Relaxed structures: Pm-3m CsPbBr3(110) on Pmc21 AlInN2(100) [wurtzite (11-20)]

2 cells of CsPbBr3(110) on 3 of AlInN2(100), with [001] along [010]; the film is strained by −2.0% and −3.2% in the plane and +3.1% along its normal. The learned potential PET-MAD placed the film on the substrate, for up to three pairs of terminations. DFT then relaxed up to 6 Å on each side of the interface, with the rest of the substrate held and the rest of the film rigid, and the same atoms of each slab alone.

The strained slab of Pm-3m CsPbBr3(110) alone (30 Br, 10 Cs and 10 Pb atoms), relaxed in r2SCAN+rVV10:
50
Lattice="0 5.7621 0 -16.1045 0 0 0 0 33.6" pbc="T T F"
Br -9.287 4.578 6.892
Br -1.235 4.578 6.892
Pb -14.826 4.576 8.108
Pb -6.774 4.576 8.108
Br -14.536 1.692 8.589
Br -6.484 1.692 8.589
Cs -10.443 1.696 8.796
Cs -2.391 1.696 8.796
Br -12.336 4.577 10.25
Br -4.284 4.577 10.25
Br -8.063 4.57 10.65
Br -0.011 4.57 10.65
Cs -14.476 1.693 12.511
Br -10.45 1.693 12.511
Cs -6.424 1.693 12.511
Br -2.398 1.693 12.511
Pb -10.45 4.574 12.511
Pb -2.398 4.574 12.511
Br -12.463 4.574 14.655
Br -8.437 4.574 14.655
Br -4.411 4.574 14.655
Br -0.385 4.574 14.655
Br -14.476 1.693 16.799
Cs -10.45 1.693 16.799
Br -6.424 1.693 16.799
Cs -2.398 1.693 16.799
Pb -14.476 4.574 16.799
Pb -6.424 4.574 16.799
Br -12.463 4.574 18.943
Br -8.437 4.574 18.943
Br -4.411 4.574 18.943
Br -0.385 4.574 18.943
Cs -14.476 1.693 21.087
Br -10.45 1.693 21.087
Cs -6.424 1.693 21.087
Br -2.398 1.693 21.087
Pb -10.45 4.574 21.087
Pb -2.398 4.574 21.087
Br -8.062 4.572 22.952
Br -0.01 4.572 22.952
Br -12.328 4.572 23.348
Br -4.276 4.572 23.348
Cs -10.445 1.694 24.807
Cs -2.393 1.694 24.807
Br -14.518 1.694 25.011
Br -6.465 1.694 25.011
Pb -14.818 4.576 25.491
Pb -6.766 4.576 25.491
Br -9.279 4.573 26.708
Br -1.227 4.573 26.708

The interface (36 Al, 30 Br, 10 Cs, 36 In, 72 N and 10 Pb atoms), relaxed in r2SCAN+rVV10:
194
Lattice="0 5.7621 0 -16.1045 0 0 0 0 53.76" pbc="T T F"
N -14.281 2.096 6.847
N -8.913 2.096 6.847
N -3.545 2.096 6.847
N -11.597 3.668 6.845
N -6.228 3.668 6.845
N -0.86 3.668 6.845
Al -16.03 2.176 7.16
Al -10.662 2.176 7.16
Al -5.294 2.176 7.16
Al -13.345 3.588 7.161
Al -7.977 3.588 7.161
Al -2.609 3.588 7.161
In -13.446 0.976 8.431
In -8.078 0.976 8.431
In -2.71 0.976 8.431
In -10.763 4.79 8.432
In -5.394 4.79 8.432
In -0.026 4.79 8.432
N -11.272 1.093 8.553
N -5.904 1.093 8.553
N -0.536 1.093 8.553
N -13.955 4.671 8.554
N -8.587 4.671 8.554
N -3.219 4.671 8.554
N -14.203 2.084 10.142
N -8.835 2.084 10.142
N -3.467 2.084 10.142
N -11.517 3.679 10.141
N -6.149 3.679 10.141
N -0.781 3.679 10.141
Al -16.089 1.969 10.19
Al -10.721 1.969 10.19
Al -5.353 1.969 10.19
Al -13.404 3.794 10.19
Al -8.036 3.794 10.19
Al -2.668 3.794 10.19
In -13.416 1.014 11.802
In -8.048 1.014 11.802
In -2.68 1.014 11.802
N -11.235 1.093 11.802
N -5.867 1.093 11.802
N -0.499 1.093 11.802
In -16.101 4.748 11.802
N -13.919 4.669 11.802
In -10.732 4.748 11.802
N -8.551 4.669 11.802
In -5.364 4.748 11.802
N -3.183 4.669 11.802
Al -16.093 1.957 13.446
Al -10.725 1.957 13.446
Al -5.357 1.957 13.446
N -14.217 2.109 13.446
N -8.849 2.109 13.446
N -3.481 2.109 13.446
N -11.533 3.653 13.446
N -6.164 3.653 13.446
N -0.796 3.653 13.446
Al -13.409 3.805 13.446
Al -8.041 3.805 13.446
Al -2.673 3.805 13.446
In -13.416 1.014 15.09
In -8.048 1.014 15.09
In -2.68 1.014 15.09
N -11.235 1.093 15.09
N -5.867 1.093 15.09
N -0.499 1.093 15.09
In -16.101 4.748 15.09
N -13.919 4.669 15.09
In -10.732 4.748 15.09
N -8.551 4.669 15.09
In -5.364 4.748 15.09
N -3.183 4.669 15.09
Al -16.093 1.957 16.734
Al -10.725 1.957 16.734
Al -5.357 1.957 16.734
N -14.217 2.109 16.734
N -8.849 2.109 16.734
N -3.481 2.109 16.734
N -11.533 3.653 16.734
N -6.164 3.653 16.734
N -0.796 3.653 16.734
Al -13.409 3.805 16.734
Al -8.041 3.805 16.734
Al -2.673 3.805 16.734
In -13.416 1.014 18.378
In -8.048 1.014 18.378
In -2.68 1.014 18.378
N -11.235 1.093 18.378
N -5.867 1.093 18.378
N -0.499 1.093 18.378
In -16.101 4.748 18.378
N -13.919 4.669 18.378
In -10.732 4.748 18.378
N -8.551 4.669 18.378
In -5.364 4.748 18.378
N -3.183 4.669 18.378
Al -16.093 1.957 20.023
Al -10.725 1.957 20.023
Al -5.357 1.957 20.023
N -14.217 2.109 20.023
N -8.849 2.109 20.023
N -3.481 2.109 20.023
N -11.533 3.653 20.023
N -6.164 3.653 20.023
N -0.796 3.653 20.023
Al -13.409 3.805 20.023
Al -8.041 3.805 20.023
Al -2.673 3.805 20.023
N -5.874 1.074 21.624
N -0.507 1.087 21.641
N -13.926 4.688 21.625
N -8.559 4.674 21.642
In -13.439 1.031 21.691
In -8.055 1.018 21.665
In -2.686 0.992 21.668
N -11.249 1.119 21.678
N -3.196 4.643 21.679
In -5.386 4.731 21.691
In -0.003 4.743 21.665
In -10.738 4.77 21.668
Al -5.375 1.898 23.295
Al -0.02 1.939 23.315
Al -10.746 2.004 23.321
N -8.869 2.122 23.349
N -14.246 2.167 23.33
N -6.193 3.593 23.33
N -0.817 3.639 23.349
Al -8.072 3.822 23.315
Al -2.693 3.757 23.321
Al -13.427 3.863 23.295
N -3.491 2.056 23.359
N -11.544 3.705 23.359
In -7.934 0.912 24.82
N -5.882 0.949 24.8
In -15.986 4.849 24.82
N -13.935 4.811 24.801
In -2.682 0.885 24.941
N -0.601 1.038 24.851
N -11.303 1.176 24.926
N -3.251 4.584 24.926
N -8.653 4.723 24.851
In -10.733 4.875 24.941
In -13.464 1.069 24.964
In -5.412 4.691 24.964
Pb -10.805 1.892 27.094
Pb -2.754 3.868 27.095
Br -13.694 2.269 27.284
Br -5.644 3.49 27.283
Br -3.148 0.87 27.718
Br -11.197 4.89 27.718
Cs -6.671 0.383 29.22
Cs -14.716 5.373 29.221
Br -0.693 2.707 30.189
Br -8.749 3.049 30.192
Br -12.608 2.74 30.747
Br -4.557 3.01 30.747
Pb -14.946 2.876 32.617
Pb -6.894 2.876 32.617
Br -14.946 5.757 32.617
Cs -10.92 5.757 32.617
Br -6.894 5.757 32.617
Cs -2.868 5.757 32.617
Br -12.933 2.876 34.761
Br -8.907 2.876 34.761
Br -4.881 2.876 34.761
Br -0.855 2.876 34.761
Pb -10.92 2.876 36.905
Pb -2.868 2.876 36.905
Cs -14.946 5.757 36.905
Br -10.92 5.757 36.905
Cs -6.894 5.757 36.905
Br -2.868 5.757 36.905
Br -12.933 2.876 39.049
Br -8.907 2.876 39.049
Br -4.881 2.876 39.049
Br -0.855 2.876 39.049
Pb -14.946 2.876 41.193
Pb -6.894 2.876 41.193
Br -14.946 5.757 41.193
Cs -10.92 5.757 41.193
Br -6.894 5.757 41.193
Cs -2.868 5.757 41.193
Br -12.558 2.874 43.058
Br -4.506 2.874 43.058
Br -8.772 2.873 43.454
Br -0.72 2.873 43.454
Cs -14.941 5.757 44.913
Cs -6.889 5.757 44.913
Br -10.961 5.758 45.118
Br -2.909 5.758 45.118
Pb -11.262 2.877 45.597
Pb -3.21 2.877 45.597
Br -13.775 2.875 46.815
Br -5.723 2.875 46.815
